Relaxed structures: I41/a SrMoO4(112) on P-3m1 La2O3(0001)

1 cell of SrMoO4(112) on 4 of La2O3(0001), with [11-1] along [1-100]; the film is strained by +2.9% and −3.8% in the plane and +0.8% along its normal. The learned potential PET-MAD placed the film on the substrate, for up to three pairs of terminations. DFT then relaxed up to 6 Å on each side of the interface, with the rest of the substrate held and the rest of the film rigid, and the same atoms of each slab alone.

The interface (24 La, 12 Mo, 84 O and 12 Sr atoms), relaxed in r2SCAN+rVV10:
132
Lattice="0 6.7967 0 -7.8482 0 0 0 0 50.4" pbc="T T F"
O -3.925 2.262 6.678
O -0.001 2.262 6.678
O -5.888 5.66 6.678
O -1.963 5.66 6.678
La -5.889 1.127 7.306
La -1.965 1.127 7.306
La -3.927 4.525 7.306
La -0.003 4.525 7.306
O -7.846 0.007 8.841
O -3.921 0.007 8.841
O -5.883 3.405 8.841
O -1.959 3.405 8.841
La -3.927 2.263 10.335
La -0.003 2.263 10.335
La -5.889 5.662 10.335
La -1.965 5.662 10.335
O -5.884 1.134 11.008
O -1.96 1.134 11.008
O -7.846 4.532 11.008
O -3.922 4.532 11.008
O -3.924 2.266 12.774
O 0 2.266 12.774
O -5.886 5.664 12.774
O -1.962 5.664 12.774
La -5.886 1.133 13.433
La -1.962 1.133 13.433
La -3.924 4.531 13.433
La 0 4.531 13.433
O -3.924 0 14.923
O 0 0 14.923
O -5.886 3.398 14.923
O -1.962 3.398 14.923
La -3.924 2.266 16.414
La 0 2.266 16.414
La -5.886 5.664 16.414
La -1.962 5.664 16.414
O -5.886 1.133 17.072
O -1.962 1.133 17.072
O -3.924 4.531 17.072
O 0 4.531 17.072
O -7.841 2.221 18.794
O -3.933 2.302 18.84
O -5.88 5.675 18.948
O -1.965 5.659 19.004
La -1.973 1.177 19.524
La -3.943 4.527 19.545
La -5.878 1.172 19.558
La -7.826 4.447 19.556
O -3.799 0.499 21.136
O -6.263 3.195 21.067
O -1.666 3.19 21.148
O -7.796 6.681 21.265
O -4.008 4.598 21.879
La -1.952 5.694 22.447
La -3.833 2.287 22.626
La -7.829 2.287 22.665
La -5.935 5.704 22.668
O -5.823 1.158 23.342
O -1.898 1.001 23.489
O -0.069 4.584 23.529
O -3.724 4.717 24.33
O -4.169 1.952 25.168
O -5.938 6.203 25.245
O -7.295 2.068 25.398
Mo -5.739 1.148 25.592
Sr -1.86 1.173 25.939
Sr -7.602 4.487 25.988
Mo -3.682 4.484 26.072
O -2.177 3.555 26.337
O -3.291 6.087 26.699
O -5.238 3.952 26.77
O -0.319 6.538 27.349
O -5.516 1.122 27.361
O -0.366 3.718 28.347
O -2.239 1.537 28.486
O -3.353 4.107 28.854
Sr -5.803 3.079 29.079
Mo -1.872 3.147 29.11
Mo -7.822 6.473 29.088
Sr -3.929 6.534 29.088
O -6.332 5.531 29.306
O -7.436 1.266 29.761
O -1.412 5.863 29.942
O -4.271 1.743 30.571
O -1.582 3.058 30.853
O -4.421 5.7 31.481
O -6.201 3.512 31.649
O -7.325 6.072 32.102
Sr -7.838 1.695 32.323
Mo -3.92 1.679 32.315
Mo -5.854 5.103 32.342
Sr -1.937 5.089 32.334
O -2.448 0.712 32.559
O -3.574 3.271 33.005
O -5.353 1.085 33.18
O -0.347 3.723 33.805
O -5.506 5.038 34.087
O -0.497 0.884 34.715
O -2.277 5.492 34.884
O -3.401 1.256 35.336
Mo -7.844 3.659 35.549
Sr -5.862 0.272 35.568
Mo -1.93 0.286 35.577
Sr -3.914 3.675 35.557
O -6.372 2.692 35.793
O -7.498 5.251 36.239
O -1.429 3.065 36.414
O -4.271 5.703 37.039
O -1.582 0.221 37.321
O -4.421 2.864 37.95
O -6.205 0.659 38.123
O -7.319 3.219 38.597
Sr -1.925 2.242 38.83
Mo -5.848 2.25 38.815
Mo -3.963 5.628 38.78
Sr -0.046 5.657 38.789
O -2.503 4.662 39.038
O -3.572 0.415 39.472
O -5.431 5.041 39.597
O -0.298 0.882 40.275
O -5.461 2.21 40.552
O -0.576 4.899 41.207
O -2.451 2.657 41.323
Sr -3.886 0.751 41.948
Sr -6.091 4.302 41.873
O -3.62 5.158 41.878
Mo -0.009 0.824 42.043
Mo -2.058 4.251 42.033
O -6.361 6.678 42.417
O -7.485 2.431 42.627
O -1.487 0.263 42.813
O -1.804 4.027 43.694

The strained slab of I41/a SrMoO4(112) alone (12 Mo, 48 O and 12 Sr atoms), relaxed in r2SCAN+rVV10:
72
Lattice="0 6.7967 0 -7.8482 0 0 0 0 33.6" pbc="T T F"
O -4.046 4.732 7.065
O -4.372 1.719 7.943
O -6.199 6.337 8.127
O -7.331 2.092 8.346
Mo -5.838 1.144 8.722
Mo -3.796 4.519 8.729
Sr -1.966 1.225 8.796
O -2.234 3.608 8.887
Sr -7.61 4.47 8.863
O -3.395 6.119 9.426
O -5.282 3.886 9.559
O -0.379 6.566 10.193
O -5.545 1.087 10.49
O -0.414 3.734 11.145
O -2.271 1.562 11.275
O -3.344 4.11 11.699
Mo -7.843 6.52 11.931
Sr -3.918 6.528 11.917
Sr -5.804 3.116 11.956
Mo -1.882 3.149 11.965
O -6.371 5.555 12.157
O -7.5 1.317 12.623
O -1.416 5.887 12.79
O -4.27 1.757 13.425
O -1.58 3.072 13.708
O -4.42 5.715 14.336
O -6.199 3.527 14.504
O -7.324 6.086 14.957
Sr -7.836 1.709 15.178
Mo -3.918 1.693 15.17
Mo -5.853 5.117 15.197
Sr -1.936 5.103 15.188
O -2.446 0.726 15.413
O -3.572 3.285 15.86
O -5.352 1.099 16.035
O -0.346 3.737 16.66
O -5.505 5.052 16.942
O -0.495 0.898 17.57
O -2.275 5.507 17.738
O -3.4 1.27 18.191
Sr -5.86 0.286 18.423
Mo -1.929 0.3 18.432
Mo -7.842 3.673 18.404
Sr -3.912 3.689 18.412
O -6.371 2.706 18.648
O -7.496 5.265 19.094
O -1.428 3.079 19.269
O -4.27 5.717 19.894
O -1.58 0.235 20.176
O -4.42 2.878 20.805
O -6.204 0.674 20.978
O -7.317 3.233 21.451
Mo -3.962 5.642 21.635
Sr -0.045 5.671 21.644
Mo -5.846 2.264 21.67
Sr -1.923 2.256 21.686
O -2.502 4.676 21.893
O -3.571 0.429 22.327
O -5.43 5.055 22.452
O -0.296 0.896 23.13
O -5.459 2.224 23.407
O -0.575 4.913 24.062
O -2.45 2.671 24.178
Sr -6.09 4.316 24.728
O -3.619 5.172 24.733
Sr -3.884 0.765 24.803
Mo -0.008 0.839 24.898
Mo -2.057 4.265 24.888
O -6.359 6.692 25.272
O -7.484 2.445 25.482
O -1.486 0.277 25.668
O -1.803 4.041 26.549
